Relaxed surfaces of Sc3GeSe2 (Immm)

Miller indices refer to the conventional cell with roughly a = 3.9 Å, b = 5.5 Å, c = 11.7 Å. A slab's termination, or an adsorbate's site, needn't be the most stable one. Unless it was free, the lattice is the bulk crystal's, which may come from another functional.

A (010) slab (3 Ge, 9 Sc and 6 Se atoms), relaxed in RPBE:
18
Lattice="3.9314 0 0 0 11.8571 0 0 0 20.425" pbc="T T F"
Se 1.966 1.965 7.292
Ge 1.966 5.929 7.342
Se 1.966 9.892 7.292
Sc 0 0 7.632
Sc 0 4.057 7.57
Sc 0 7.8 7.57
Ge 0 0 10.212
Sc 1.966 1.872 10.212
Se 0 3.911 10.212
Sc 1.966 5.929 10.212
Se 0 7.946 10.212
Sc 1.966 9.986 10.212
Sc 0 0 12.793
Sc 0 4.057 12.855
Sc 0 7.8 12.855
Se 1.966 1.965 13.133
Ge 1.966 5.929 13.083
Se 1.966 9.892 13.133

A (010) slab with H added as an adsorbate (6 Ge, 1 H, 18 Sc and 12 Se atoms), relaxed in RPBE with the first 24 atoms held:
37
Lattice="7.8627 0 0 0 11.8571 0 0 0 20.425" pbc="T T F"
Se 1.966 1.965 6.042
Se 5.897 1.965 6.042
Se 1.966 9.892 6.042
Se 5.897 9.892 6.042
Ge 1.966 5.929 6.092
Ge 5.897 5.929 6.092
Sc 0 4.057 6.32
Sc 3.931 4.057 6.32
Sc 0 7.8 6.32
Sc 3.931 7.8 6.32
Sc 0 0 6.382
Sc 3.931 0 6.382
Ge 0 0 8.962
Ge 3.931 0 8.962
Sc 1.966 1.872 8.962
Sc 5.897 1.872 8.962
Se 0 3.911 8.962
Se 3.931 3.911 8.962
Sc 1.966 5.929 8.962
Sc 5.897 5.929 8.962
Se 0 7.946 8.962
Se 3.931 7.946 8.962
Sc 1.966 9.986 8.962
Sc 5.897 9.986 8.962
Sc 0.023 0 11.543
Sc 3.935 0 11.543
Sc 3.972 3.961 11.598
Sc 7.854 4.103 11.598
Sc 7.854 7.755 11.598
Sc 3.972 7.896 11.598
Ge 2.113 5.929 11.839
Ge 5.841 5.929 11.826
Se 1.969 1.963 11.891
Se 5.928 1.957 11.892
Se 1.969 9.895 11.891
Se 5.928 9.9 11.892
H 0.515 5.929 12.561

A (010) slab with H added as an adsorbate (6 Ge, 1 H, 18 Sc and 12 Se atoms), relaxed in RPBE with the first 24 atoms held:
37
Lattice="7.8627 0 0 0 11.8571 0 0 0 20.425" pbc="T T F"
Se 1.966 1.965 6.042
Se 5.897 1.965 6.042
Se 1.966 9.892 6.042
Se 5.897 9.892 6.042
Ge 1.966 5.929 6.092
Ge 5.897 5.929 6.092
Sc 0 4.057 6.32
Sc 3.931 4.057 6.32
Sc 0 7.8 6.32
Sc 3.931 7.8 6.32
Sc 0 0 6.382
Sc 3.931 0 6.382
Ge 0 0 8.962
Ge 3.931 0 8.962
Sc 1.966 1.872 8.962
Sc 5.897 1.872 8.962
Se 0 3.911 8.962
Se 3.931 3.911 8.962
Sc 1.966 5.929 8.962
Sc 5.897 5.929 8.962
Se 0 7.946 8.962
Se 3.931 7.946 8.962
Sc 1.966 9.986 8.962
Sc 5.897 9.986 8.962
Sc 3.931 0 11.553
Sc 0 4.047 11.612
Sc 3.931 4.057 11.607
Sc 0 7.81 11.612
Sc 3.931 7.8 11.607
Sc 0 0 11.755
Se 1.997 1.999 11.83
Se 5.866 1.999 11.83
Ge 1.96 5.929 11.822
Ge 5.903 5.929 11.822
Se 1.997 9.858 11.83
Se 5.866 9.858 11.83
H 0 0 13.602

A (010) slab with H added as an adsorbate (6 Ge, 1 H, 18 Sc and 12 Se atoms), relaxed in RPBE with the first 24 atoms held:
37
Lattice="7.8627 0 0 0 11.8571 0 0 0 20.425" pbc="T T F"
Se 1.966 1.965 6.042
Se 5.897 1.965 6.042
Se 1.966 9.892 6.042
Se 5.897 9.892 6.042
Ge 1.966 5.929 6.092
Ge 5.897 5.929 6.092
Sc 0 4.057 6.32
Sc 3.931 4.057 6.32
Sc 0 7.8 6.32
Sc 3.931 7.8 6.32
Sc 0 0 6.382
Sc 3.931 0 6.382
Ge 0 0 8.962
Ge 3.931 0 8.962
Sc 1.966 1.872 8.962
Sc 5.897 1.872 8.962
Se 0 3.911 8.962
Se 3.931 3.911 8.962
Sc 1.966 5.929 8.962
Sc 5.897 5.929 8.962
Se 0 7.946 8.962
Se 3.931 7.946 8.962
Sc 1.966 9.986 8.962
Sc 5.897 9.986 8.962
Sc 0.006 0.008 11.539
Sc 3.926 0.008 11.539
Sc 0.016 4.079 11.602
Sc 3.914 4.08 11.603
Sc 4.018 7.867 11.602
Sc 7.776 7.868 11.602
Ge 5.897 5.934 11.848
Ge 1.965 6.097 11.818
Se 1.966 1.94 11.866
Se 5.897 2.005 11.878
Se 1.966 9.904 11.88
Se 5.897 9.935 11.921
H 1.968 4.656 12.666

A (010) slab with OH added as an adsorbate (6 Ge, 1 H, 1 O, 18 Sc and 12 Se atoms), relaxed in RPBE with the first 24 atoms held:
38
Lattice="7.8627 0 0 0 11.8571 0 0 0 20.425" pbc="T T F"
Se 1.966 1.965 6.042
Se 5.897 1.965 6.042
Se 1.966 9.892 6.042
Se 5.897 9.892 6.042
Ge 1.966 5.929 6.092
Ge 5.897 5.929 6.092
Sc 0 4.057 6.32
Sc 3.931 4.057 6.32
Sc 0 7.8 6.32
Sc 3.931 7.8 6.32
Sc 0 0 6.382
Sc 3.931 0 6.382
Ge 0 0 8.962
Ge 3.931 0 8.962
Sc 1.966 1.872 8.962
Sc 5.897 1.872 8.962
Se 0 3.911 8.962
Se 3.931 3.911 8.962
Sc 1.966 5.929 8.962
Sc 5.897 5.929 8.962
Se 0 7.946 8.962
Se 3.931 7.946 8.962
Sc 1.966 9.986 8.962
Sc 5.897 9.986 8.962
Sc 3.931 0 11.539
Sc 0 4.052 11.6
Sc 3.931 4.074 11.604
Sc 0 7.805 11.601
Sc 3.931 7.782 11.604
Se 2.005 2.007 11.813
Se 5.858 2.007 11.813
Ge 1.957 5.928 11.835
Ge 5.906 5.928 11.835
Se 5.858 9.85 11.813
Se 2.004 9.85 11.813
Sc 0.002 11.856 11.963
O 7.855 0.005 13.836
H 7.749 0.076 14.79

A (010) slab (6 Ge, 18 Sc and 12 Se atoms), relaxed in RPBE with the first 24 atoms held:
36
Lattice="7.8627 0 0 0 11.8571 0 0 0 20.425" pbc="T T F"
Se 1.966 1.965 6.042
Se 5.897 1.965 6.042
Se 1.966 9.892 6.042
Se 5.897 9.892 6.042
Ge 1.966 5.929 6.092
Ge 5.897 5.929 6.092
Sc 0 4.057 6.32
Sc 3.931 4.057 6.32
Sc 0 7.8 6.32
Sc 3.931 7.8 6.32
Sc 0 0 6.382
Sc 3.931 0 6.382
Ge 0 0 8.962
Ge 3.931 0 8.962
Sc 1.966 1.872 8.962
Sc 5.897 1.872 8.962
Se 0 3.911 8.962
Se 3.931 3.911 8.962
Sc 1.966 5.929 8.962
Sc 5.897 5.929 8.962
Se 0 7.946 8.962
Se 3.931 7.946 8.962
Sc 1.966 9.986 8.962
Sc 5.897 9.986 8.962
Sc 3.928 0.001 11.544
Sc 7.859 0 11.544
Sc 3.928 4.058 11.605
Sc 7.859 4.058 11.605
Sc 3.928 7.799 11.605
Sc 7.859 7.799 11.605
Ge 1.962 5.929 11.835
Ge 5.893 5.929 11.835
Se 1.962 1.965 11.886
Se 5.894 1.965 11.886
Se 1.962 9.892 11.886
Se 5.894 9.892 11.886

A (103) slab with H added as an adsorbate (3 Ge, 1 H, 9 Sc and 6 Se atoms), relaxed in RPBE with the first 12 atoms held:
19
Lattice="5.525 0 0 -2.7625 8.362 0 0 0 20.6327" pbc="T T F"
Ge 0 2.837 6.112
Se 0 8.357 6.147
Se 2.762 5.623 6.217
Sc 0 0.123 6.45
Sc 2.762 2.816 6.41
Sc 0 5.503 6.449
Sc 0 2.747 9.003
Ge 0 0.045 9.066
Sc 2.762 0.045 9.066
Se 2.762 2.861 9.058
Se 0 5.59 9.074
Sc 2.762 5.704 9.13
Sc 0 0.09 11.694
Sc 2.762 2.97 11.687
Sc 0 5.77 11.664
Se 0 2.908 11.915
Se 2.762 0.184 11.987
Ge 2.762 5.727 12.041
H 2.762 4.439 13.127

A (103) slab with H added as an adsorbate (3 Ge, 1 H, 9 Sc and 6 Se atoms), relaxed in RPBE with the first 12 atoms held:
19
Lattice="5.525 0 0 -2.7625 8.362 0 0 0 20.6327" pbc="T T F"
Ge 0 2.837 6.112
Se 0 8.357 6.147
Se 2.762 5.623 6.217
Sc 0 0.123 6.45
Sc 2.762 2.816 6.41
Sc 0 5.503 6.449
Sc 0 2.747 9.003
Ge 0 0.045 9.066
Sc 2.762 0.045 9.066
Se 2.762 2.861 9.058
Se 0 5.59 9.074
Sc 2.762 5.704 9.13
Sc 0 5.638 11.743
Sc 2.761 8.353 11.703
Se 0 2.842 11.849
Se 2.761 0.045 11.906
Sc 2.763 2.919 12.015
Ge 2.762 5.664 11.97
H 2.768 2.713 13.823

A (103) slab with OH added as an adsorbate (3 Ge, 1 H, 1 O, 9 Sc and 6 Se atoms), relaxed in RPBE with the first 12 atoms held:
20
Lattice="5.525 0 0 -2.7625 8.362 0 0 0 20.6327" pbc="T T F"
Ge 0 2.837 6.112
Se 0 8.357 6.147
Se 2.762 5.623 6.217
Sc 0 0.123 6.45
Sc 2.762 2.816 6.41
Sc 0 5.503 6.449
Sc 0 2.747 9.003
Ge 0 0.045 9.066
Sc 2.762 0.045 9.066
Se 2.762 2.861 9.058
Se 0 5.59 9.074
Sc 2.762 5.704 9.13
Sc -0.001 5.639 11.732
Sc 2.761 8.339 11.691
Se 0 2.836 11.837
Se 2.761 0.055 11.902
Ge 2.762 5.662 11.988
Sc 2.763 2.935 12.367
O 2.764 2.772 14.235
H 2.769 3.304 15.04

A (103) slab (3 Ge, 9 Sc and 6 Se atoms), relaxed in RPBE with the first 12 atoms held:
18
Lattice="5.525 0 0 -2.7625 8.362 0 0 0 20.6327" pbc="T T F"
Ge 0 2.837 6.112
Se 0 8.357 6.147
Se 2.762 5.623 6.217
Sc 0 0.123 6.45
Sc 2.762 2.816 6.41
Sc 0 5.503 6.449
Sc 0 2.747 9.003
Ge 0 0.045 9.066
Sc 2.762 0.045 9.066
Se 2.762 2.861 9.058
Se 0 5.59 9.074
Sc 2.762 5.704 9.13
Sc 2.763 2.952 11.685
Sc 0 5.637 11.72
Sc 2.762 8.327 11.682
Se 0 2.829 11.917
Se 2.763 0.097 11.982
Ge 2.762 5.616 12.018

A (010) slab with N added as an adsorbate (6 Ge, 1 N, 18 Sc and 12 Se atoms), relaxed in RPBE with the first 24 atoms held:
37
Lattice="7.8627 0 0 0 11.8571 0 0 0 20.425" pbc="T T F"
Se 1.966 1.965 6.042
Se 5.897 1.965 6.042
Se 1.966 9.892 6.042
Se 5.897 9.892 6.042
Ge 1.966 5.929 6.092
Ge 5.897 5.929 6.092
Sc 0 4.057 6.32
Sc 3.931 4.057 6.32
Sc 0 7.8 6.32
Sc 3.931 7.8 6.32
Sc 0 0 6.382
Sc 3.931 0 6.382
Ge 0 0 8.962
Ge 3.931 0 8.962
Sc 1.966 1.872 8.962
Sc 5.897 1.872 8.962
Se 0 3.911 8.962
Se 3.931 3.911 8.962
Sc 1.966 5.929 8.962
Sc 5.897 5.929 8.962
Se 0 7.946 8.962
Se 3.931 7.946 8.962
Sc 1.966 9.986 8.962
Sc 5.897 9.986 8.962
Sc 0 0.001 11.547
Sc 3.931 0.001 11.543
Sc 3.931 3.967 11.61
Sc 3.931 7.89 11.611
Sc 0 4.075 11.679
Sc 0 7.783 11.678
Se 1.963 1.943 11.897
Se 5.9 1.943 11.897
Ge 2.08 5.929 11.868
Ge 5.783 5.929 11.868
Se 1.963 9.915 11.897
Se 5.9 9.915 11.897
N 0 5.929 12.495

A (010) slab with N added as an adsorbate (6 Ge, 1 N, 18 Sc and 12 Se atoms), relaxed in RPBE with the first 24 atoms held:
37
Lattice="7.8627 0 0 0 11.8571 0 0 0 20.425" pbc="T T F"
Se 1.966 1.965 6.042
Se 5.897 1.965 6.042
Se 1.966 9.892 6.042
Se 5.897 9.892 6.042
Ge 1.966 5.929 6.092
Ge 5.897 5.929 6.092
Sc 0 4.057 6.32
Sc 3.931 4.057 6.32
Sc 0 7.8 6.32
Sc 3.931 7.8 6.32
Sc 0 0 6.382
Sc 3.931 0 6.382
Ge 0 0 8.962
Ge 3.931 0 8.962
Sc 1.966 1.872 8.962
Sc 5.897 1.872 8.962
Se 0 3.911 8.962
Se 3.931 3.911 8.962
Sc 1.966 5.929 8.962
Sc 5.897 5.929 8.962
Se 0 7.946 8.962
Se 3.931 7.946 8.962
Sc 1.966 9.986 8.962
Sc 5.897 9.986 8.962
Sc 3.96 11.853 11.541
Sc 7.835 11.853 11.541
Sc 4.066 7.897 11.603
Sc 7.728 7.897 11.603
Se 1.966 1.757 11.766
Sc 0.216 4.138 11.789
Sc 3.716 4.138 11.789
Ge 5.897 5.942 11.821
Se 1.966 9.91 11.832
Se 5.897 1.981 11.864
Ge 1.966 6.281 11.877
Se 5.897 9.944 11.953
N 1.966 4.536 12.67

A (103) slab with N added as an adsorbate (3 Ge, 1 N, 9 Sc and 6 Se atoms), relaxed in RPBE with the first 12 atoms held:
19
Lattice="5.525 0 0 -2.7625 8.362 0 0 0 20.6327" pbc="T T F"
Ge 0 2.837 6.112
Se 0 8.357 6.147
Se 2.762 5.623 6.217
Sc 0 0.123 6.45
Sc 2.762 2.816 6.41
Sc 0 5.503 6.449
Sc 0 2.747 9.003
Ge 0 0.045 9.066
Sc 2.762 0.045 9.066
Se 2.762 2.861 9.058
Se 0 5.59 9.074
Sc 2.762 5.704 9.13
Sc -0.007 0.106 11.671
Se -0.164 2.778 11.771
Se 2.778 0.132 11.914
Sc 2.608 3.125 11.889
Sc 0.39 5.567 11.94
Ge 3.108 5.832 12.056
N 1.869 4.63 12.931
